Relaxed structures: Fm-3m Pd(100) on I4/mcm Mo2B(001)

4 cells of Pd(100) on 1 of Mo2B(001), with [01-1] along [010]; the film is strained by +0.4% and +0.4% in the plane and −0.5% along its normal. The learned potential PET-MAD placed the film on the substrate, for up to three pairs of terminations. DFT then relaxed up to 6 Å on each side of the interface, with the rest of the substrate held and the rest of the film rigid, and the same atoms of each slab alone.

The interface (B10Mo20Pd24), relaxed in r2SCAN+rVV10:
54
Lattice="5.5335 0 0 0 5.5335 0 0 0 35.84" pbc="T T F"
B 2.768 2.764 7.02
B 0 5.533 7.021
Mo 1.824 0.943 7.7
Mo 4.588 1.823 7.701
Mo 0.943 3.709 7.7
Mo 3.711 4.589 7.698
B 2.768 2.766 8.867
B 0 5.533 8.866
Mo 3.714 0.945 10.039
Mo 0.946 1.821 10.04
Mo 4.587 3.715 10.039
Mo 1.819 4.586 10.04
B 0.001 0 11.237
B 2.767 2.766 11.233
Mo 1.828 0.94 12.418
Mo 4.592 1.827 12.418
Mo 0.941 3.705 12.418
Mo 3.706 4.591 12.418
B 2.766 2.765 13.626
B 0 5.532 13.612
Mo 3.698 0.927 14.79
Mo 0.927 1.835 14.79
Mo 4.604 3.697 14.79
Mo 1.836 4.604 14.79
B 0 0 15.938
B 2.765 2.766 15.929
Mo 1.669 1.098 17.165
Mo 4.425 1.665 17.17
Mo 1.099 3.869 17.168
Mo 3.873 4.425 17.173
Pd 0 0.007 19.114
Pd 2.757 2.768 19.115
Pd 2.766 0.001 19.252
Pd 5.525 2.774 19.252
Pd 1.367 1.399 21.174
Pd 4.133 1.375 21.174
Pd 4.157 4.142 21.174
Pd 1.39 4.165 21.174
Pd 2.762 0.003 23.124
Pd 5.529 0.003 23.131
Pd 2.762 2.77 23.131
Pd 5.529 2.77 23.124
Pd 1.378 1.386 25.053
Pd 4.145 1.386 25.053
Pd 1.378 4.153 25.053
Pd 4.145 4.153 25.053
Pd 2.761 0.002 26.971
Pd 5.528 0.002 26.971
Pd 2.761 2.769 26.971
Pd 5.528 2.769 26.971
Pd 1.379 1.386 28.878
Pd 4.146 1.386 28.878
Pd 1.379 4.153 28.878
Pd 4.146 4.153 28.878

The strained slab of Fm-3m Pd(100) alone (Pd24), relaxed in r2SCAN+rVV10:
24
Lattice="5.5335 0 0 0 5.5335 0 0 0 23.04" pbc="T T F"
Pd 2.764 0 6.736
Pd 5.529 0.004 6.736
Pd 2.761 2.766 6.736
Pd 5.528 2.772 6.736
Pd 1.375 1.384 8.642
Pd 4.143 1.383 8.643
Pd 4.144 4.15 8.643
Pd 1.377 4.151 8.642
Pd 2.758 2.765 10.562
Pd 5.525 2.766 10.561
Pd 2.759 5.532 10.561
Pd 5.526 5.533 10.562
Pd 1.375 1.381 12.479
Pd 4.141 1.381 12.479
Pd 1.375 4.148 12.479
Pd 4.141 4.148 12.479
Pd 2.758 2.764 14.398
Pd 5.524 2.764 14.398
Pd 2.758 5.53 14.398
Pd 5.524 5.53 14.398
Pd 1.375 1.381 16.305
Pd 4.142 1.381 16.305
Pd 1.375 4.148 16.305
Pd 4.142 4.148 16.305

The interface (B10Mo20Pd24), relaxed in r2SCAN+rVV10:
54
Lattice="5.5335 0 0 0 5.5335 0 0 0 35.84" pbc="T T F"
B 2.766 2.764 6.868
Mo 1.793 0.944 7.581
Mo 4.587 1.792 7.582
Mo 0.943 3.737 7.58
Mo 3.739 4.586 7.58
B 2.767 2.766 8.651
B 5.533 0 8.771
Mo 3.699 0.959 9.894
Mo 0.96 1.835 9.894
Mo 4.573 3.7 9.893
Mo 1.832 4.572 9.893
B 0.001 0 11.04
B 2.767 2.766 11.155
Mo 1.827 0.94 12.283
Mo 4.594 1.827 12.283
Mo 0.94 3.706 12.283
Mo 3.706 4.594 12.283
B 2.76 2.77 13.373
B 0.002 5.528 13.574
Mo 3.662 0.95 14.634
Mo 4.562 3.672 14.648
Mo 0.959 1.852 14.656
Mo 1.839 4.544 14.667
B 0.017 5.506 15.674
B 2.735 2.771 15.972
Mo 4.645 1.775 16.886
Mo 1.758 0.895 17.037
Mo 3.755 4.663 17.005
Mo 0.892 3.796 17.137
B 2.841 2.776 17.787
Pd 5.228 0.177 18.98
Pd 4.496 3.023 19.196
Pd 2.33 5.028 19.257
Pd 1.662 2.3 19.375
Pd 3.386 1.127 21.216
Pd 0.535 3.93 21.267
Pd 0.56 1.109 21.397
Pd 3.317 3.887 21.429
Pd 1.944 2.503 23.273
Pd 4.715 2.505 23.277
Pd 1.947 5.284 23.276
Pd 4.708 5.279 23.284
Pd 0.561 1.126 25.203
Pd 3.328 1.126 25.203
Pd 0.561 3.893 25.203
Pd 3.328 3.893 25.203
Pd 1.944 2.509 27.122
Pd 4.711 2.509 27.122
Pd 1.944 5.276 27.122
Pd 4.711 5.276 27.122
Pd 0.562 1.126 29.029
Pd 3.329 1.126 29.029
Pd 0.562 3.893 29.029
Pd 3.329 3.893 29.029

The interface (B10Mo20Pd24), relaxed in r2SCAN+rVV10:
54
Lattice="5.5335 0 0 0 5.5335 0 0 0 34.56" pbc="T T F"
Mo 3.805 0.825 6.567
Mo 0.818 1.728 6.564
Mo 4.71 3.8 6.57
Mo 1.728 4.716 6.567
B 2.761 2.766 7.248
B 5.532 5.533 7.879
Mo 1.859 0.998 8.841
Mo 4.535 1.86 8.841
Mo 0.994 3.673 8.841
Mo 3.671 4.54 8.842
B 5.533 5.533 9.903
B 2.768 2.767 10.127
Mo 3.706 0.94 11.222
Mo 0.94 1.827 11.222
Mo 4.594 3.706 11.222
Mo 1.827 4.594 11.222
B 0.001 0.001 12.445
B 2.767 2.766 12.351
Mo 1.826 0.948 13.597
Mo 4.582 1.829 13.597
Mo 0.947 3.701 13.59
Mo 3.703 4.587 13.59
B 5.529 0.006 14.782
B 2.763 2.758 14.825
Mo 4.604 3.679 15.915
Mo 1.832 4.622 15.914
Mo 3.706 0.917 15.955
Mo 0.935 1.843 15.954
B 2.768 2.782 16.767
B 0.001 5.515 16.77
Pd 2.497 1.399 18.336
Pd 5.263 1.365 18.338
Pd 0.354 4.064 18.281
Pd 3.12 4.232 18.279
Pd 1.37 2.769 20.385
Pd 4.143 2.767 20.359
Pd 1.378 5.529 20.358
Pd 4.138 5.525 20.384
Pd 2.757 1.381 22.312
Pd 5.524 1.379 22.313
Pd 2.753 4.147 22.314
Pd 5.52 4.147 22.315
Pd 1.372 2.764 24.238
Pd 4.139 2.764 24.238
Pd 1.372 5.53 24.238
Pd 4.139 5.53 24.238
Pd 2.755 1.379 26.156
Pd 5.522 1.379 26.156
Pd 2.755 4.146 26.156
Pd 5.522 4.146 26.156
Pd 1.373 2.764 28.063
Pd 4.14 2.764 28.063
Pd 1.373 5.53 28.063
Pd 4.14 5.53 28.063
